Relaxed structures from a DFT study of these cases:
- an In vacancy near the interface of amorphous HfO2 on amorphous In3GaZn2O8
- an In vacancy with added H near the interface of amorphous HfO2 on amorphous In3GaZn2O8

They can include metastable forms and reference structures, such as a clean host or a free molecule. Learned potentials proposed many of the starting structures, and made any amorphous part.

A periodic cell (Ga10HHf40In29O160Zn20), relaxed in r2SCAN:
260
Lattice="11 0 0 0 11 0 0 0 26.6804" pbc="T T T"
O 4.336 5.739 0.331
In 1.712 9.247 0.26
O 5.048 0.015 0.518
Ga 0.83 4.08 0.747
O 3.462 8.26 0.727
O 10.498 5.391 0.921
In 9.615 1.831 0.958
Zn 5.045 1.878 1.092
O 0.39 7.785 1.133
O 6.993 5.292 1.429
Zn 6.889 7.378 1.416
O 7.396 9.652 1.477
O 8.835 7.335 1.591
In 9.59 9.393 1.79
O 0.569 2.611 1.92
O 0.678 10.224 1.889
In 1.875 0.958 1.97
O 1.928 5.049 1.992
In 4.854 9.506 1.956
In 3.642 6.506 2.11
Zn 7.194 0.418 2.263
In 8.868 5.253 2.345
O 3.555 2.164 2.434
Ga 0.715 6.452 2.412
O 9.205 0.409 2.493
O 6.41 2.271 2.522
Zn 5.91 4.115 2.458
O 9.124 3.191 2.784
O 5.375 7.607 2.761
O 3.114 10.413 2.92
Zn 3.01 3.804 3.313
O 2.098 7.344 3.297
O 4.588 5.02 3.472
O 5.771 10.705 3.549
O 10.487 5.917 3.673
In 1.505 9.258 3.676
Zn 4.222 0.846 3.842
O 10.233 9.09 3.876
Zn 7.728 2.404 3.986
In 10.984 3.379 3.992
O 7.86 5.615 4.243
O 0.666 1.276 4.264
In 9.922 0.121 4.529
In 5.75 6.577 4.661
In 9.22 7.378 4.665
O 1.841 3.958 4.812
O 7.259 8.085 4.922
O 7.987 0.682 4.99
In 6.612 9.945 5.342
O 3.482 1.35 5.499
O 9.773 3.648 5.648
O 7.03 3.076 5.706
O 3.819 6.913 5.674
O 1.822 9.364 5.723
Ga 8.071 4.634 5.848
In 1.518 1.149 6.224
In 2.618 5.258 6.253
O 4.704 9.716 6.328
O 6.273 5.476 6.368
O 10.635 0.053 6.532
O 9.909 7.955 6.534
Ga 3.306 8.485 6.482
Ga 4.221 0.411 6.922
Zn 5.475 3.557 6.879
In 7.609 1.417 7.023
Zn 0.328 9.191 6.998
O 7.39 10.353 7.248
O 8.795 5.339 7.415
O 5.533 1.562 7.453
O 3.82 4.212 7.539
O 1.006 5.544 7.494
In 10.551 3.992 7.674
O 2.699 0.305 7.932
O 0.861 2.291 7.904
Ga 9.089 7.088 7.894
O 9.082 2.33 8.103
Zn 6.339 6.058 8.159
O 2.694 8.119 8.177
In 10.336 0.605 8.586
O 7.487 7.581 8.69
O 6.365 4.032 8.751
Zn 1.357 6.8 8.945
O 0.476 9.791 8.876
In 6.987 9.659 9.144
Zn 2.162 1.935 9.31
O 10.333 7.039 9.25
Zn 5.393 1.235 9.479
In 4.386 4.452 9.615
In 2.632 9.705 9.598
O 4.885 10.323 9.637
O 7.269 1.224 9.709
O 5.294 6.346 9.737
O 9.025 10.068 9.747
In 8.026 3.389 9.774
O 10.03 4.281 9.786
O 4.004 2.438 9.889
O 2.676 5.746 10.151
H 3.262 6.51 10.314
Ga 10.462 8.824 10.259
O 10.454 1.233 10.543
O 1.21 7.961 10.618
O 2.294 0.507 10.707
Ga 9.754 5.957 10.791
In 6.82 7.046 11.035
O 1.688 3.038 11.123
O 7.977 5.298 11.166
O 6.591 9.107 11.191
In 8.531 0.609 11.257
O 9.127 7.709 11.326
In 10.64 3.089 11.592
Ga 5.02 10.02 11.639
O 3.294 9.305 11.721
O 8.522 2.733 11.772
Zn 0.799 0.407 11.884
In 3.581 1.948 11.94
O 4.077 4.113 12.044
In 2.082 4.878 12.072
O 10.901 5.275 12.129
O 10.918 9.694 12.061
O 5.398 0.845 12.229
O 5.491 6.771 12.657
In 1.549 8.32 12.684
Zn 8.083 4.266 12.917
O 10.793 1.509 13.145
In 9.228 8.812 13.112
O 8.132 10.731 13.052
Ga 5.024 5.13 13.235
O 2.285 6.455 13.45
O 2.558 0.99 13.519
O 5.2 9.828 13.694
O 6.404 4.04 13.758
O 1.222 3.881 13.893
O 10.788 7.557 13.852
Zn 5.908 8.025 14.05
Hf 6.354 0.402 14.21
O 7.792 7.891 14.202
Zn 3.353 10.354 14.299
O 9.274 4.676 14.38
Hf 0.113 5.665 14.366
Zn 9.739 0.706 14.642
Hf 1.178 2.029 14.691
O 2.262 8.754 14.718
O 4.346 5.285 14.986
O 5.204 1.921 15.071
O 8.06 0.427 15.408
Hf 3.135 6.955 15.384
O 0.457 10.956 15.369
O 10.383 2.431 15.62
Zn 8.368 6.757 15.566
Hf 5.84 3.899 15.736
O 4.897 7.955 15.713
O 1.545 5.822 15.953
O 2.447 2.403 16.212
O 5.837 10.76 16.179
O 7.019 5.442 16.335
O 10.062 5.997 16.252
O 3.094 10.761 16.262
O 7.509 2.814 16.363
Hf 9.256 3.93 16.392
Hf 1.363 9.743 16.637
Hf 4.348 1.218 16.835
O 7.636 7.928 17.082
Hf 5.812 8.94 17.211
Hf 7.795 0.938 17.324
O 4.683 3.397 17.316
O 2.502 7.831 17.327
O 10.804 8.313 17.38
O 0.115 4.085 17.585
Hf 0.655 6.45 17.696
O 9.481 10.689 17.659
Hf 2.003 3.33 17.906
O 8.634 4.66 18.204
O 5.946 1.282 18.313
O 9.239 2.071 18.268
Hf 7.088 6.032 18.32
Hf 9.038 8.819 18.339
O 5.301 7.392 18.442
O 4.482 9.91 18.528
O 7.228 10.037 18.531
O 1.295 10.675 18.459
O 3.358 1.899 18.664
O 2.182 5.167 18.756
O 0.893 2.138 19.127
Hf 10.486 0.56 19.229
O 5.98 4.821 19.31
Hf 3.585 8.149 19.348
Hf 5.234 3.01 19.424
Hf 10.042 3.671 19.429
O 10.675 5.859 19.511
O 8.347 7.184 19.494
O 1.46 7.708 19.742
O 10.004 9.488 20.006
Hf 5.907 10.712 20.041
Hf 2.503 0.669 20.069
O 6.815 2.442 20.503
O 4.511 1.042 20.721
O 9.823 1.933 20.714
O 8.705 4.496 20.73
Hf 1.517 5.771 20.658
O 3.609 6.599 20.671
O 2.716 9.696 20.726
O 5.099 9.057 20.924
O 0.644 0.178 21.003
O 4.283 3.699 21.13
O 0.474 3.987 21.05
Hf 9.286 6.342 21.141
Hf 0.7 9.071 21.194
O 7.339 10.679 21.396
O 2.297 1.924 21.704
O 0.089 6.975 21.895
Hf 7.48 3.479 21.994
Hf 0.317 2.138 22.077
O 8.026 7.613 22.096
Hf 4.391 5.494 22.21
O 6.404 5.204 22.38
Hf 4.141 2.149 22.64
O 2.253 5.629 22.55
Hf 3.905 9.132 22.58
Hf 8.202 9.528 22.664
O 1.958 8.558 22.823
O 10.217 9.403 22.801
O 4.184 0.031 23.113
O 8.846 5.363 23.09
O 6.18 2.357 23.257
O 8.885 2.607 23.282
O 4.799 7.366 23.282
O 4.031 4.052 23.622
O 0.602 0.666 23.728
O 0.426 3.244 23.817
Hf 7.249 6.588 23.802
Hf 1.34 6.866 23.829
O 7.266 8.649 24.267
O 8.606 10.917 24.262
Hf 9.718 4.198 24.541
O 3.204 1.838 24.554
Hf 7.515 1.704 24.681
Hf 10.501 10.249 24.692
O 6.123 0.186 24.926
O 10.92 5.904 24.912
O 3.733 9.199 24.862
O 5.748 5.785 25.001
O 2.792 6.301 25.06
O 0.573 8.5 25.244
Hf 4.116 0.12 25.256
Hf 1.166 1.894 25.269
O 8.042 3.504 25.502
O 8.389 6.271 25.5
Hf 3.857 4.31 25.593
Hf 4.476 7.378 25.587
Hf 7.272 9.887 26.074
O 10.83 0.571 26.202
O 10.595 3.126 26.206
O 9.279 9.147 26.226
O 2.167 3.505 26.29
Zn 6.755 4.684 26.303
O 5.287 3.141 26.357
Hf 10.018 7.107 26.36
O 2.373 0.311 26.507
O 7.918 0.958 26.65
O 6.03 8.287 26.559

A periodic cell (Ga10HHf40In29O160Zn20), relaxed in r2SCAN:
260
Lattice="11 0 0 0 11 0 0 0 26.6804" pbc="T T T"
O 4.342 5.743 0.329
In 1.717 9.25 0.256
O 5.057 0.015 0.51
Ga 0.833 4.083 0.746
O 3.467 8.262 0.723
O 10.502 5.394 0.917
In 9.62 1.833 0.958
Zn 5.056 1.878 1.087
O 0.394 7.789 1.128
O 7.003 5.294 1.427
Zn 6.894 7.38 1.414
O 7.401 9.658 1.475
O 8.84 7.339 1.584
In 9.594 9.395 1.787
O 0.575 2.612 1.917
O 0.682 10.229 1.883
In 1.882 0.961 1.964
O 1.937 5.055 1.98
In 4.862 9.507 1.952
In 3.65 6.509 2.111
Zn 7.203 0.421 2.269
In 8.877 5.256 2.346
O 3.565 2.166 2.427
Ga 0.722 6.454 2.406
O 9.213 0.411 2.488
O 6.423 2.275 2.511
Zn 5.918 4.116 2.452
O 9.136 3.194 2.786
O 5.383 7.609 2.756
O 3.119 10.415 2.91
Zn 3.02 3.805 3.303
O 2.102 7.348 3.291
O 4.6 5.021 3.467
O 5.773 10.711 3.542
O 10.495 5.922 3.667
In 1.509 9.262 3.667
Zn 4.221 0.847 3.839
O 10.239 9.092 3.872
Zn 7.732 2.417 3.983
In 10.992 3.376 3.998
O 7.877 5.611 4.249
O 0.675 1.277 4.272
In 9.93 0.123 4.525
In 5.767 6.573 4.662
In 9.229 7.378 4.661
O 1.845 3.975 4.789
O 7.27 8.091 4.892
O 7.992 0.687 4.974
In 6.622 9.945 5.327
O 3.483 1.346 5.496
O 3.83 6.919 5.638
O 7.045 3.085 5.705
O 9.794 3.652 5.664
O 1.829 9.373 5.711
Ga 8.095 4.635 5.861
In 1.525 1.117 6.238
In 2.604 5.282 6.231
O 4.72 9.714 6.317
O 6.309 5.489 6.377
O 10.634 0.036 6.528
O 9.912 7.936 6.533
Ga 3.317 8.484 6.455
Ga 4.24 0.411 6.909
Zn 5.478 3.565 6.876
In 7.623 1.419 7.005
Zn 0.337 9.164 6.99
O 7.402 10.355 7.231
O 5.547 1.571 7.436
O 3.823 4.237 7.488
O 8.799 5.309 7.458
O 0.983 5.567 7.462
In 10.581 3.974 7.699
O 2.726 0.275 7.922
O 0.865 2.245 7.938
Ga 9.138 7.057 7.912
O 9.082 2.325 8.111
O 2.7 8.084 8.137
Zn 6.377 6.028 8.178
In 10.339 0.597 8.582
O 7.521 7.563 8.694
O 6.316 4.038 8.779
O 0.482 9.78 8.857
Zn 1.458 6.713 9.037
In 7.014 9.653 9.122
O 10.392 7.029 9.261
Zn 2.173 1.856 9.355
Zn 5.394 1.295 9.457
In 2.656 9.658 9.527
In 4.244 4.532 9.587
O 4.928 10.349 9.642
O 7.268 1.225 9.716
O 5.314 6.355 9.713
O 9.041 10.071 9.733
In 8.006 3.389 9.773
O 10.022 4.261 9.805
O 3.983 2.458 9.895
O 2.444 5.462 10.09
Ga 10.482 8.82 10.241
O 10.47 1.216 10.551
O 1.274 8.02 10.636
O 2.373 0.339 10.754
Ga 9.761 5.947 10.788
In 6.826 7.044 11.039
O 1.665 2.89 11.248
O 7.972 5.303 11.169
O 6.667 9.11 11.187
In 8.54 0.601 11.256
O 9.156 7.705 11.308
In 10.616 3.079 11.614
Ga 5.143 10.096 11.594
H 3.967 8.069 11.743
O 3.575 8.965 11.684
O 8.507 2.724 11.779
Zn 0.831 0.433 11.879
In 3.588 1.955 11.953
In 2.053 4.856 12.029
O 4.052 4.107 12.07
O 10.904 9.7 12.063
O 5.426 0.878 12.225
O 10.867 5.261 12.152
O 5.368 6.834 12.602
In 1.424 8.281 12.732
Zn 8.075 4.267 12.917
In 9.173 8.809 13.087
O 8.121 10.737 13.059
O 10.781 1.473 13.156
Ga 4.983 5.167 13.218
O 2.567 0.955 13.528
O 2.233 6.439 13.454
O 5.209 9.861 13.679
O 6.39 4.117 13.753
O 1.198 3.871 13.909
O 10.718 7.547 13.879
Zn 5.878 8.04 14.039
O 7.75 7.805 14.131
Hf 6.362 0.424 14.228
O 9.263 4.646 14.39
Hf 0.098 5.641 14.369
Zn 3.38 10.355 14.356
Zn 9.747 0.679 14.67
Hf 1.174 2.019 14.689
O 2.26 8.762 14.674
O 4.33 5.312 14.983
O 5.197 1.942 15.06
O 8.062 0.408 15.426
Hf 3.111 6.959 15.377
O 0.459 10.941 15.382
O 10.388 2.413 15.632
Zn 8.355 6.755 15.555
Hf 5.828 3.921 15.726
O 4.87 7.985 15.699
O 1.533 5.817 15.956
O 2.445 2.401 16.21
O 5.821 10.777 16.176
O 7.495 2.815 16.346
O 6.996 5.456 16.34
O 10.046 5.99 16.252
O 3.091 10.758 16.291
Hf 9.252 3.914 16.393
Hf 1.356 9.744 16.665
Hf 4.339 1.239 16.833
O 7.63 7.945 17.062
Hf 5.8 8.947 17.204
Hf 7.787 0.945 17.333
O 4.676 3.412 17.311
O 2.481 7.843 17.307
O 10.79 8.314 17.384
O 0.105 4.086 17.587
Hf 0.639 6.45 17.692
O 9.476 10.698 17.667
Hf 1.993 3.336 17.901
O 8.623 4.662 18.198
O 5.934 1.293 18.311
O 9.226 2.081 18.269
Hf 7.081 6.036 18.319
Hf 9.026 8.827 18.338
O 5.293 7.399 18.43
O 4.479 9.912 18.531
O 7.217 10.047 18.525
O 1.283 10.678 18.472
O 3.351 1.91 18.664
O 2.173 5.171 18.752
O 0.885 2.143 19.127
Hf 10.476 0.569 19.237
O 5.971 4.833 19.315
Hf 5.228 3.021 19.424
Hf 10.032 3.68 19.43
Hf 3.587 8.156 19.359
O 10.668 5.867 19.509
O 8.34 7.193 19.487
O 1.464 7.716 19.741
O 9.997 9.493 20.008
Hf 5.895 10.716 20.038
Hf 2.494 0.682 20.074
O 6.809 2.451 20.499
O 4.504 1.049 20.719
O 9.812 1.944 20.716
O 8.695 4.509 20.725
Hf 1.514 5.777 20.656
O 3.609 6.599 20.668
O 2.71 9.709 20.729
O 5.087 9.054 20.918
O 0.635 0.188 21.007
O 0.466 3.996 21.049
O 4.279 3.704 21.131
Hf 9.283 6.351 21.139
Hf 0.695 9.079 21.193
O 7.327 10.678 21.391
O 2.291 1.934 21.707
O 0.088 6.982 21.89
Hf 7.479 3.484 21.991
Hf 0.309 2.147 22.08
O 8.022 7.621 22.092
Hf 4.39 5.5 22.212
O 6.404 5.208 22.38
O 2.251 5.635 22.547
Hf 4.139 2.156 22.64
Hf 3.9 9.138 22.583
Hf 8.2 9.535 22.662
O 1.955 8.564 22.821
O 10.216 9.407 22.799
O 4.185 0.037 23.11
O 8.849 5.371 23.085
O 6.18 2.362 23.253
O 8.888 2.614 23.278
O 4.795 7.372 23.279
O 4.03 4.058 23.622
O 0.6 0.673 23.726
O 0.428 3.252 23.817
Hf 7.252 6.593 23.801
Hf 1.341 6.87 23.829
O 7.266 8.655 24.265
O 8.608 10.924 24.256
Hf 9.719 4.206 24.541
O 3.205 1.842 24.551
Hf 7.517 1.71 24.678
Hf 10.5 10.253 24.691
O 6.126 0.192 24.919
O 10.923 5.909 24.91
O 3.734 9.204 24.859
O 5.75 5.792 24.997
O 2.794 6.306 25.058
O 0.574 8.505 25.241
Hf 4.119 0.126 25.253
Hf 1.167 1.898 25.267
O 8.042 3.512 25.495
O 8.393 6.274 25.496
Hf 3.858 4.315 25.594
Hf 4.478 7.383 25.587
Hf 7.272 9.895 26.074
O 10.834 0.574 26.201
O 10.595 3.129 26.203
O 9.279 9.153 26.221
O 2.169 3.507 26.287
Zn 6.755 4.689 26.302
O 5.29 3.145 26.352
Hf 10.021 7.113 26.359
O 2.377 0.315 26.503
O 7.922 0.965 26.643
O 6.034 8.292 26.557

A periodic cell (Ga10HHf40In29O160Zn20), relaxed in r2SCAN:
260
Lattice="11 0 0 0 11 0 0 0 26.6804" pbc="T T T"
O 4.34 5.744 0.328
In 1.714 9.248 0.257
O 5.054 0.015 0.51
Ga 0.827 4.081 0.748
O 3.465 8.262 0.721
O 10.496 5.391 0.917
In 9.617 1.83 0.96
Zn 5.058 1.877 1.091
O 0.393 7.785 1.127
O 6.999 5.291 1.427
Zn 6.89 7.376 1.415
O 7.397 9.662 1.476
O 8.836 7.338 1.581
In 9.59 9.394 1.787
O 0.574 2.607 1.919
O 0.678 10.226 1.881
In 1.882 0.958 1.959
O 1.933 5.056 1.977
In 4.859 9.507 1.951
In 3.646 6.51 2.11
Zn 7.201 0.417 2.287
In 8.873 5.254 2.347
O 3.563 2.162 2.429
Ga 0.718 6.452 2.409
O 9.211 0.409 2.491
O 6.424 2.275 2.512
Zn 5.917 4.117 2.461
O 9.135 3.192 2.785
O 5.378 7.608 2.756
O 3.114 10.413 2.91
Zn 3.013 3.804 3.298
O 2.099 7.348 3.292
O 4.592 5.021 3.467
O 5.765 10.707 3.546
O 10.487 5.925 3.668
In 1.504 9.261 3.67
Zn 4.211 0.844 3.847
O 10.235 9.086 3.869
Zn 7.733 2.42 3.984
In 10.986 3.362 4.004
O 7.867 5.607 4.247
O 0.664 1.266 4.281
In 9.921 0.111 4.534
In 5.754 6.574 4.665
In 9.223 7.376 4.663
O 1.837 3.982 4.781
O 7.264 8.087 4.896
O 7.982 0.682 4.969
In 6.61 9.938 5.332
O 3.474 1.337 5.504
O 3.818 6.923 5.644
O 7.03 3.081 5.702
O 9.777 3.643 5.663
O 1.819 9.38 5.715
Ga 8.075 4.634 5.861
In 1.515 1.077 6.243
In 2.599 5.279 6.226
O 4.713 9.706 6.325
O 6.295 5.49 6.377
O 10.617 0.015 6.539
O 9.905 7.937 6.535
Ga 3.304 8.486 6.47
Ga 4.228 0.402 6.923
Zn 5.469 3.554 6.884
In 7.61 1.414 6.995
Zn 0.344 9.15 7.016
O 7.4 10.349 7.23
O 5.539 1.56 7.444
O 3.819 4.245 7.491
O 8.789 5.305 7.452
O 0.971 5.558 7.455
In 10.56 3.96 7.696
O 2.711 0.257 7.927
O 0.844 2.236 7.926
Ga 9.11 7.056 7.9
O 9.062 2.311 8.117
O 2.668 8.083 8.143
Zn 6.34 6.024 8.181
In 10.32 0.577 8.591
O 7.503 7.568 8.704
O 6.309 4.021 8.782
O 0.481 9.771 8.882
Zn 1.434 6.689 9.019
In 6.983 9.684 9.13
O 10.364 7.004 9.244
Zn 2.166 1.839 9.316
Zn 5.373 1.281 9.47
In 4.243 4.529 9.588
In 2.676 9.608 9.617
O 4.907 10.337 9.632
O 7.248 1.188 9.727
O 9.021 10.046 9.741
In 7.987 3.361 9.78
O 10.004 4.239 9.808
O 5.32 6.342 9.761
O 3.967 2.459 9.884
O 2.413 5.427 10.063
Ga 10.476 8.798 10.232
O 10.421 1.206 10.556
O 1.239 7.923 10.605
O 2.328 0.39 10.716
Ga 9.768 5.926 10.778
In 6.915 7.075 10.955
O 1.639 2.894 11.249
O 7.967 5.3 11.174
O 6.611 9.093 11.197
In 8.51 0.57 11.271
O 9.152 7.69 11.297
In 10.588 3.056 11.621
Ga 5.035 10.026 11.61
O 3.47 9.014 11.706
O 8.469 2.71 11.8
Zn 0.801 0.416 11.859
In 3.558 1.922 11.926
O 4.028 4.103 12.05
In 2.017 4.854 12.01
O 10.96 9.656 12.028
O 5.397 0.835 12.229
O 10.85 5.244 12.158
H 4.502 7.348 12.173
O 5.256 6.875 12.609
In 1.591 8.299 12.67
Zn 8.074 4.283 12.921
In 9.242 8.771 13.092
O 8.139 10.666 13.068
O 10.787 1.467 13.161
Ga 4.878 5.127 13.259
O 2.316 6.432 13.437
O 2.579 0.965 13.541
O 5.218 9.837 13.71
O 6.38 4.233 13.756
O 10.803 7.552 13.848
O 1.209 3.886 13.915
O 7.773 7.657 14.012
Zn 5.962 8.093 14.109
Hf 6.361 0.417 14.208
Zn 3.374 10.352 14.335
O 9.268 4.648 14.397
Hf 0.105 5.653 14.367
Zn 9.765 0.68 14.683
Hf 1.186 2.032 14.681
O 2.275 8.754 14.713
O 4.313 5.303 15.017
O 5.227 1.955 15.051
O 8.062 0.445 15.405
Hf 3.118 6.973 15.407
O 0.471 10.937 15.382
O 10.412 2.411 15.645
Zn 8.344 6.728 15.55
Hf 5.849 3.926 15.74
O 4.903 7.965 15.714
O 1.534 5.831 15.955
O 2.461 2.408 16.206
O 10.053 5.998 16.247
O 5.836 10.783 16.174
O 7.512 2.835 16.344
O 3.109 10.764 16.285
Hf 9.282 3.912 16.395
O 6.974 5.481 16.358
Hf 1.374 9.746 16.655
Hf 4.348 1.248 16.823
O 7.647 7.973 17.025
Hf 5.81 8.962 17.222
Hf 7.791 0.953 17.322
O 4.688 3.424 17.312
O 2.507 7.838 17.331
O 10.808 8.319 17.38
O 0.117 4.1 17.592
Hf 0.644 6.451 17.697
O 9.477 10.706 17.654
Hf 2.003 3.339 17.9
O 8.631 4.67 18.192
O 5.943 1.301 18.304
O 9.232 2.088 18.263
Hf 7.083 6.041 18.33
Hf 9.04 8.832 18.324
O 5.315 7.411 18.448
O 4.484 9.921 18.539
O 7.224 10.051 18.529
O 1.293 10.684 18.466
O 3.361 1.913 18.659
O 2.18 5.173 18.755
O 0.893 2.147 19.122
Hf 10.484 0.573 19.228
O 5.983 4.833 19.325
Hf 5.233 3.022 19.427
Hf 10.035 3.685 19.431
Hf 3.59 8.16 19.365
O 10.672 5.87 19.511
O 8.35 7.206 19.478
O 1.466 7.718 19.746
O 10.007 9.502 19.994
Hf 5.905 10.726 20.046
Hf 2.501 0.683 20.068
O 6.815 2.446 20.498
O 4.509 1.056 20.718
O 9.819 1.946 20.709
O 8.693 4.514 20.72
Hf 1.517 5.779 20.658
O 3.614 6.604 20.67
O 2.715 9.71 20.728
O 5.096 9.067 20.927
O 0.64 0.191 21.001
O 0.467 3.999 21.049
O 4.283 3.708 21.132
Hf 9.285 6.356 21.139
Hf 0.697 9.084 21.192
O 7.338 10.688 21.396
O 2.293 1.937 21.702
O 0.089 6.984 21.892
Hf 7.48 3.486 21.991
Hf 0.312 2.148 22.078
O 8.02 7.621 22.088
Hf 4.392 5.503 22.216
O 6.405 5.209 22.382
O 2.253 5.638 22.548
Hf 4.139 2.16 22.641
Hf 3.902 9.142 22.586
Hf 8.201 9.535 22.664
O 1.956 8.567 22.82
O 10.216 9.408 22.794
O 4.184 0.042 23.11
O 8.852 5.372 23.08
O 6.18 2.364 23.25
O 8.889 2.616 23.275
O 4.797 7.374 23.28
O 4.03 4.06 23.624
O 0.6 0.673 23.723
O 0.426 3.252 23.816
Hf 7.253 6.592 23.802
Hf 1.341 6.873 23.83
O 7.268 8.653 24.266
O 8.609 10.923 24.254
Hf 9.716 4.209 24.542
O 3.203 1.845 24.552
Hf 7.518 1.709 24.675
Hf 10.501 10.253 24.69
O 6.126 0.192 24.918
O 10.925 5.909 24.911
O 3.738 9.207 24.858
O 5.752 5.794 24.998
O 2.793 6.308 25.058
O 0.574 8.505 25.239
Hf 4.118 0.129 25.254
Hf 1.164 1.899 25.266
O 8.037 3.512 25.49
O 8.396 6.267 25.492
Hf 3.853 4.315 25.596
Hf 4.48 7.384 25.587
Hf 7.272 9.897 26.076
O 10.833 0.573 26.198
O 10.591 3.127 26.204
O 9.279 9.152 26.221
O 2.164 3.507 26.288
Zn 6.749 4.683 26.303
O 5.283 3.144 26.354
Hf 10.019 7.112 26.36
O 2.375 0.314 26.502
O 7.924 0.965 26.638
O 6.034 8.292 26.558
